Relaxed point defects in GeSi3Hf2 (Pmmn)

Each is one defect in a periodic cell, named by the atoms that it adds and removes. Nearby atoms may have rearranged, and its site needn't be the most stable one. Unless it was free, the lattice is the bulk crystal's, which may come from another functional.

One interstitial H atom (Ge4HHf8Si12), relaxed in r2SCAN with the lattice free:
25
Lattice="3.7034 0 14.7853 0.0002 3.6675 -14.7856 -0.0004 -0.0001 29.5712" pbc="T T T"
Si 0.014 3.662 -11.835
Si 0.013 3.662 -7.411
Hf 0.007 1.829 -5.298
Si 1.827 3.662 -4.437
Hf 0.004 3.662 -2.176
Ge 0.01 1.828 0.02
Ge 1.866 3.662 -0.004
Hf 1.867 1.829 2.197
Si 0.011 3.662 2.943
Si 0.016 1.835 4.496
Hf 1.883 3.662 5.26
Si 0.026 3.662 7.265
Si 1.84 1.853 7.378
Hf 0.007 1.828 9.487
Si 1.866 3.662 10.301
Si 1.863 1.835 11.864
Ge 0.01 1.829 14.805
Ge 1.861 3.662 14.781
Hf 1.866 1.828 16.982
Si 0.016 1.822 19.281
Hf 1.851 3.662 20.071
Si 1.84 1.804 22.164
H 3.127 3.662 23.663
Si 1.862 1.822 26.649
Hf 3.702 3.662 27.387
